Relaxed structures: P63/mmc WSe2(0001) on F-43m InP(110)

10 cells of WSe2(0001) on 4 of InP(110), with [1-100] along [001]; the film is strained by +3.0% and +0.9% in the plane and −0.7% along its normal. The learned potential PET-MAD placed the film on the substrate, for up to three pairs of terminations. DFT then relaxed up to 6 Å on each side of the interface, with the rest of the substrate held and the rest of the film rigid, and the same atoms of each slab alone.

The interface (44 In, 44 P, 80 Se and 40 W atoms), relaxed in r2SCAN+rVV10:
208
Lattice="0 5.886 0 -16.6482 0 0 0 0 60.48" pbc="T T F"
P -14.569 4.235 6.628
P -10.407 4.235 6.628
P -6.245 4.235 6.628
P -2.083 4.235 6.628
In -12.489 5.468 7.289
In -8.327 5.468 7.289
In -4.165 5.468 7.289
In -0.003 5.468 7.289
In -14.565 2.93 8.848
In -10.403 2.93 8.848
In -6.24 2.93 8.848
In -2.079 2.93 8.848
P -16.646 1.466 8.948
P -12.484 1.466 8.948
P -8.322 1.466 8.948
P -4.16 1.466 8.948
P -14.566 4.383 10.982
P -10.404 4.383 10.982
P -6.242 4.383 10.982
P -2.08 4.383 10.982
In -16.646 5.865 11.042
In -12.484 5.865 11.042
In -8.322 5.865 11.042
In -4.16 5.865 11.042
P -12.486 1.472 13.088
P -8.324 1.472 13.088
P -4.162 1.472 13.088
P 0 1.472 13.088
In -14.567 2.943 13.088
In -10.405 2.943 13.088
In -6.243 2.943 13.088
In -2.081 2.943 13.088
In -12.486 0 15.169
In -8.324 0 15.169
In -4.162 0 15.169
In 0 0 15.169
P -14.567 4.415 15.169
P -10.405 4.415 15.169
P -6.243 4.415 15.169
P -2.081 4.415 15.169
P -12.486 1.472 17.25
P -8.324 1.472 17.25
P -4.162 1.472 17.25
P 0 1.472 17.25
In -14.567 2.943 17.25
In -10.405 2.943 17.25
In -6.243 2.943 17.25
In -2.081 2.943 17.25
In -12.486 0 19.331
In -8.324 0 19.331
In -4.162 0 19.331
In 0 0 19.331
P -14.567 4.415 19.331
P -10.405 4.415 19.331
P -6.243 4.415 19.331
P -2.081 4.415 19.331
P -12.486 1.472 21.412
P -8.324 1.472 21.412
P -4.162 1.472 21.412
P 0 1.472 21.412
In -14.567 2.943 21.412
In -10.405 2.943 21.412
In -6.243 2.943 21.412
In -2.081 2.943 21.412
P -14.569 4.399 23.505
P -10.407 4.399 23.506
P -6.245 4.398 23.502
P -2.083 4.398 23.502
In -12.488 5.876 23.468
In -8.326 5.875 23.47
In -4.164 5.875 23.474
In -0.002 5.875 23.471
P -12.49 1.495 25.549
P -8.33 1.49 25.553
P -4.166 1.48 25.563
P -0.002 1.489 25.554
In -14.575 2.962 25.638
In -10.406 2.963 25.639
In -6.242 2.955 25.629
In -2.088 2.955 25.629
In -16.641 5.516 27.249
In -12.491 5.517 27.232
In -8.34 5.516 27.247
In -4.166 5.509 27.269
P -6.261 4.251 27.822
P -2.071 4.251 27.821
P -14.56 4.246 27.85
P -10.421 4.248 27.851
Se -7.463 0.049 30.878
Se -4.131 0.036 30.881
Se -0.798 0.047 30.877
Se -14.118 0.063 30.875
Se -10.79 0.064 30.875
Se -15.799 2.974 30.875
Se -12.455 2.987 30.86
Se -9.11 2.976 30.874
Se -5.784 2.955 30.899
Se -2.476 2.954 30.9
W -14.12 2.012 32.519
W -10.789 2.013 32.519
W -7.459 1.996 32.537
W -0.801 1.994 32.538
W -15.781 4.934 32.51
W -12.454 4.943 32.505
W -9.128 4.935 32.51
W -5.798 4.92 32.516
W -2.464 4.919 32.516
W -4.13 1.984 32.552
Se -14.116 0.046 34.151
Se -10.792 0.047 34.151
Se -7.464 0.029 34.159
Se -4.13 0.015 34.164
Se -0.796 0.027 34.159
Se -15.78 2.991 34.169
Se -12.454 2.998 34.159
Se -9.129 2.992 34.168
Se -5.798 2.981 34.184
Se -2.463 2.98 34.184
Se -14.118 1.983 37.369
Se -10.789 1.983 37.369
Se -7.459 1.983 37.369
Se -4.129 1.983 37.369
Se -0.8 1.983 37.369
Se -15.783 4.926 37.369
Se -12.453 4.926 37.369
Se -9.124 4.926 37.369
Se -5.794 4.926 37.369
Se -2.465 4.926 37.369
W -14.118 0.027 39.014
W -10.788 0.027 39.014
W -7.459 0.027 39.014
W -4.129 0.027 39.014
W -0.799 0.027 39.014
W -15.783 2.97 39.014
W -12.453 2.97 39.014
W -9.124 2.97 39.014
W -5.794 2.97 39.014
W -2.464 2.97 39.014
Se -14.118 1.982 40.659
Se -10.789 1.982 40.659
Se -7.459 1.982 40.659
Se -4.129 1.982 40.659
Se -0.8 1.982 40.659
Se -15.783 4.925 40.659
Se -12.454 4.925 40.659
Se -9.124 4.925 40.659
Se -5.794 4.925 40.659
Se -2.465 4.925 40.659
Se -14.118 0.029 43.866
Se -10.788 0.029 43.866
Se -7.458 0.029 43.866
Se -4.129 0.029 43.866
Se -0.799 0.029 43.866
Se -15.783 2.972 43.866
Se -12.453 2.972 43.866
Se -9.123 2.972 43.866
Se -5.794 2.972 43.866
Se -2.464 2.972 43.866
W -14.118 1.985 45.511
W -10.788 1.985 45.511
W -7.458 1.985 45.511
W -4.129 1.985 45.511
W -0.799 1.985 45.511
W -15.783 4.928 45.511
W -12.453 4.928 45.511
W -9.123 4.928 45.511
W -5.794 4.928 45.511
W -2.464 4.928 45.511
Se -14.118 0.028 47.156
Se -10.788 0.028 47.156
Se -7.459 0.028 47.156
Se -4.129 0.028 47.156
Se -0.799 0.028 47.156
Se -15.783 2.971 47.156
Se -12.453 2.971 47.156
Se -9.123 2.971 47.156
Se -5.794 2.971 47.156
Se -2.464 2.971 47.156
Se -14.11 1.958 50.49
Se -10.78 1.958 50.49
Se -7.451 1.958 50.49
Se -4.121 1.958 50.49
Se -0.791 1.958 50.49
Se -15.775 4.901 50.49
Se -12.445 4.901 50.49
Se -9.116 4.901 50.49
Se -5.786 4.901 50.49
Se -2.456 4.901 50.49
W -14.11 0.004 52.128
W -10.78 0.004 52.128
W -7.451 0.004 52.128
W -4.121 0.004 52.128
W -0.791 0.004 52.128
W -15.775 2.947 52.128
W -12.445 2.947 52.128
W -9.116 2.947 52.128
W -5.786 2.947 52.128
W -2.456 2.947 52.128
Se -14.108 1.959 53.769
Se -10.778 1.959 53.769
Se -7.448 1.959 53.769
Se -4.119 1.959 53.769
Se -0.789 1.959 53.769
Se -15.772 4.902 53.769
Se -12.443 4.902 53.769
Se -9.113 4.902 53.769
Se -5.784 4.902 53.769
Se -2.454 4.902 53.769

The strained slab of P63/mmc WSe2(0001) alone (80 Se and 40 W atoms), relaxed in r2SCAN+rVV10:
120
Lattice="0 5.886 0 -16.6482 0 0 0 0 38.4" pbc="T T F"
Se -14.117 0.078 7.694
Se -10.786 0.079 7.695
Se -7.457 0.078 7.694
Se -4.127 0.078 7.694
Se -0.797 0.078 7.695
Se -15.781 3.021 7.695
Se -12.451 3.021 7.695
Se -9.122 3.021 7.694
Se -5.792 3.021 7.694
Se -2.462 3.021 7.694
W -14.117 2.034 9.337
W -10.788 2.034 9.337
W -7.458 2.034 9.337
W -4.128 2.033 9.337
W -0.799 2.034 9.337
W -15.782 4.976 9.337
W -12.453 4.977 9.337
W -9.123 4.976 9.337
W -5.793 4.976 9.337
W -2.464 4.976 9.337
Se -14.117 0.078 10.978
Se -10.787 0.078 10.978
Se -7.458 0.078 10.977
Se -4.128 0.078 10.977
Se -0.798 0.078 10.978
Se -15.782 3.021 10.978
Se -12.453 3.021 10.978
Se -9.122 3.022 10.978
Se -5.793 3.021 10.977
Se -2.464 3.022 10.978
Se -14.126 1.975 14.306
Se -10.796 1.975 14.306
Se -7.467 1.975 14.306
Se -4.137 1.975 14.306
Se -0.807 1.975 14.306
Se -15.791 4.918 14.306
Se -12.461 4.918 14.306
Se -9.131 4.918 14.306
Se -5.802 4.918 14.306
Se -2.472 4.918 14.306
W -14.126 0.019 15.95
W -10.796 0.019 15.95
W -7.466 0.019 15.95
W -4.137 0.019 15.95
W -0.807 0.019 15.95
W -15.79 2.962 15.95
W -12.461 2.962 15.95
W -9.131 2.962 15.95
W -5.801 2.962 15.95
W -2.472 2.962 15.95
Se -14.126 1.974 17.596
Se -10.796 1.974 17.596
Se -7.467 1.974 17.596
Se -4.137 1.974 17.596
Se -0.807 1.974 17.596
Se -15.791 4.917 17.596
Se -12.461 4.917 17.596
Se -9.132 4.917 17.596
Se -5.802 4.917 17.596
Se -2.472 4.917 17.596
Se -14.125 0.021 20.803
Se -10.796 0.021 20.803
Se -7.466 0.021 20.803
Se -4.136 0.021 20.803
Se -0.807 0.021 20.803
Se -15.79 2.964 20.803
Se -12.461 2.964 20.803
Se -9.131 2.964 20.803
Se -5.801 2.964 20.803
Se -2.472 2.964 20.803
W -14.125 1.977 22.448
W -10.796 1.977 22.448
W -7.466 1.977 22.448
W -4.136 1.977 22.448
W -0.807 1.977 22.448
W -15.79 4.92 22.448
W -12.46 4.92 22.448
W -9.131 4.92 22.448
W -5.801 4.92 22.448
W -2.472 4.92 22.448
Se -14.126 0.02 24.093
Se -10.796 0.02 24.093
Se -7.466 0.02 24.093
Se -4.137 0.02 24.093
Se -0.807 0.02 24.093
Se -15.79 2.963 24.093
Se -12.461 2.963 24.093
Se -9.131 2.963 24.093
Se -5.801 2.963 24.093
Se -2.472 2.963 24.093
Se -14.118 1.95 27.427
Se -10.788 1.95 27.427
Se -7.458 1.95 27.427
Se -4.129 1.95 27.427
Se -0.799 1.95 27.427
Se -15.783 4.893 27.427
Se -12.453 4.893 27.427
Se -9.123 4.893 27.427
Se -5.794 4.893 27.427
Se -2.464 4.893 27.427
W -15.782 2.939 29.064
W -12.453 2.939 29.064
W -9.123 2.939 29.064
W -5.793 2.939 29.064
W -2.464 2.939 29.064
W -14.118 5.882 29.064
W -10.788 5.882 29.064
W -7.458 5.882 29.064
W -4.129 5.882 29.064
W -0.799 5.882 29.064
Se -14.115 1.951 30.706
Se -10.786 1.951 30.706
Se -7.456 1.951 30.706
Se -4.126 1.951 30.706
Se -0.797 1.951 30.706
Se -15.78 4.894 30.706
Se -12.45 4.894 30.706
Se -9.121 4.894 30.706
Se -5.791 4.894 30.706
Se -2.462 4.894 30.706
